Relaxed surfaces of Ag2SnCdTe2Se2 (P1)

Miller indices refer to the conventional cell with roughly a = 6.4 Å, b = 6.4 Å, c = 7.6 Å, alpha = 65.2°, beta = 65.2°, gamma = 90.0°. A slab's termination, or an adsorbate's site, needn't be the most stable one. Unless it was free, the lattice is the bulk crystal's, which may come from another functional.

A (010) slab (6 Ag, 3 Cd, 6 Se, 3 Sn and 6 Te atoms), relaxed in r2SCAN with the first 11 atoms held:
24
Lattice="6.3225 0 0 3.1213 6.906 0 0 0 30.6891" pbc="T T F"
Te 4.759 6.212 12.165
Ag 3.049 4.11 12.862
Te 4.712 1.985 13.613
Ag 6.238 6.772 14.456
Se 7.839 4.731 14.984
Sn 6.398 2.714 15.694
Se 1.528 0.702 16.401
Cd 3.089 5.53 16.989
Te 4.76 3.412 17.827
Ag 3.05 1.31 18.524
Te 7.835 6.091 19.275
Te 5.224 4.722 7.617
Ag 3.207 6.249 8.353
Ag 3.447 3.348 9.114
Se 4.579 0.753 9.321
Sn 6.368 5.524 10.018
Se 7.826 3.506 10.754
Cd 6.247 1.395 11.347
Ag 6.098 4.114 20.249
Se 1.399 1.996 20.49
Sn 3.164 6.856 21.406
Cd 3.455 2.571 22.006
Se 4.615 4.913 22.214
Te 4.837 0.727 23.497

A (010) slab (12 Ag, 6 Cd, 12 Se, 6 Sn and 12 Te atoms), relaxed in r2SCAN with the first 22 atoms held:
48
Lattice="6.3225 0 0 -0.0799 13.8119 0 0 0 31.3864" pbc="T T F"
Te 4.759 6.212 12.165
Te 1.558 13.117 12.165
Ag 3.049 4.11 12.862
Ag 6.17 11.016 12.862
Te 4.712 1.985 13.613
Te 1.511 8.891 13.613
Ag 6.238 6.772 14.456
Ag 3.037 13.678 14.456
Se 1.516 4.731 14.984
Se 4.638 11.637 14.984
Sn 0.075 2.714 15.694
Sn 3.196 9.62 15.694
Se 1.528 0.702 16.401
Se 4.65 7.608 16.401
Cd 3.089 5.53 16.989
Cd 6.21 12.436 16.989
Te 4.76 3.412 17.827
Te 1.559 10.318 17.827
Ag 3.05 1.31 18.524
Ag 6.171 8.216 18.524
Te 1.512 6.091 19.275
Te 4.633 12.997 19.275
Te 5.156 4.615 7.686
Te 1.918 11.51 7.741
Ag -0.063 13.067 8.465
Ag 3.308 3.565 9.219
Se 1.479 7.521 9.246
Se 4.505 0.72 9.335
Ag 0.31 9.887 9.283
Sn -0.001 5.533 9.92
Sn 3.188 12.357 10.027
Se 4.611 10.35 10.832
Se 1.421 3.536 10.885
Cd 6.252 1.372 11.231
Cd 3.016 8.207 11.228
Ag 6.06 4.13 20.165
Ag 2.855 11.082 20.214
Se 1.461 2.042 20.548
Se 4.454 8.876 20.494
Sn 0.033 13.765 21.297
Sn 3.169 6.781 21.38
Cd 3.548 2.664 21.956
Cd 0.165 8.962 22.004
Se 1.12 11.581 22.183
Se 4.728 4.949 22.272
Ag 3.247 12.754 22.734
Te 4.995 0.816 23.522
Te 1.829 7.613 23.616

A (100) slab (6 Ag, 3 Cd, 6 Se, 3 Sn and 6 Te atoms), relaxed in r2SCAN with the first 11 atoms held:
24
Lattice="6.3165 0 0 3.0616 6.969 0 0 0 30.4932" pbc="T T F"
Se 1.613 0.839 11.387
Ag 6.303 2.872 12.061
Te 7.919 5.033 12.816
Cd 3.057 0.135 13.52
Te 4.747 2.259 14.304
Sn 3.145 4.406 15.037
Se 4.671 6.398 15.643
Ag 6.552 1.59 16.314
Se 7.931 3.743 17.003
Ag 6.304 5.776 17.677
Te 4.858 0.967 18.432
Te 1.587 2.202 7.252
Te 7.814 6.495 8.421
Cd 6.503 4.065 8.693
Sn 3.119 1.532 9.376
Se 4.491 3.575 10.257
Ag 3.076 5.855 10.54
Cd 3.017 3.002 19.116
Te 4.724 5.157 19.922
Sn 6.378 0.355 20.668
Se 1.481 2.458 21.27
Ag 6.791 5.05 21.639
Ag 3.336 1.076 22.205
Se 8.347 6.658 22.89

A (101) slab (6 Ag, 3 Cd, 6 Se, 3 Sn and 6 Te atoms), relaxed in r2SCAN with the first 11 atoms held:
24
Lattice="6.3165 0 0 3.0605 6.9331 0 0 0 30.6469" pbc="T T F"
Cd 2.862 5.421 11.484
Se 7.731 3.287 12.156
Ag 3.048 1.275 12.845
Te 4.553 6.032 13.664
Ag 6.358 4.01 14.3
Te 4.664 1.93 15.038
Sn 9.267 6.696 15.833
Se 7.736 4.715 16.448
Cd 2.863 2.574 17.129
Se 1.416 0.44 17.802
Ag 6.11 5.361 18.491
Te 0.916 1.874 7.686
Ag 2.929 3.463 8.268
Ag 2.845 0.65 9.107
Te 4.785 4.945 9.393
Sn 6.218 2.665 10.169
Se 4.699 0.681 10.836
Te 4.588 3.157 19.254
Ag 6.509 1.283 20.112
Te 7.847 6.055 20.537
Sn 3.018 3.858 21.474
Cd 5.613 6.545 22.13
Se 1.474 1.986 22.254
Se 4.46 4.61 23.361

A (011) slab (6 Ag, 3 Cd, 6 Se, 3 Sn and 6 Te atoms), relaxed in r2SCAN with the first 11 atoms held:
24
Lattice="6.3225 0 0 3.1224 6.9943 0 0 0 30.4288" pbc="T T F"
Ag 6.251 5.871 12.048
Se 1.596 0.958 12.791
Cd 3.168 3.051 13.321
Te 7.915 5.231 14.209
Sn 6.477 0.35 14.84
Te 4.84 2.486 15.528
Ag 6.319 4.67 16.419
Se 4.731 6.735 16.884
Ag 3.13 1.817 17.638
Se 7.92 3.898 18.381
Cd 3.17 5.991 18.912
Se 4.782 5.061 7.352
Te 1.574 2.499 8.344
Cd 2.816 0.035 8.515
Sn 3.313 4.423 9.257
Te 8.131 6.622 10.151
Ag 6.549 1.935 10.652
Se 4.743 3.778 11.344
Te 4.819 1.226 19.783
Sn 6.488 3.353 20.452
Te 4.951 5.589 21.131
Ag 2.847 1.222 21.591
Ag 3.075 4.109 22.197
Se 7.441 2.687 22.754
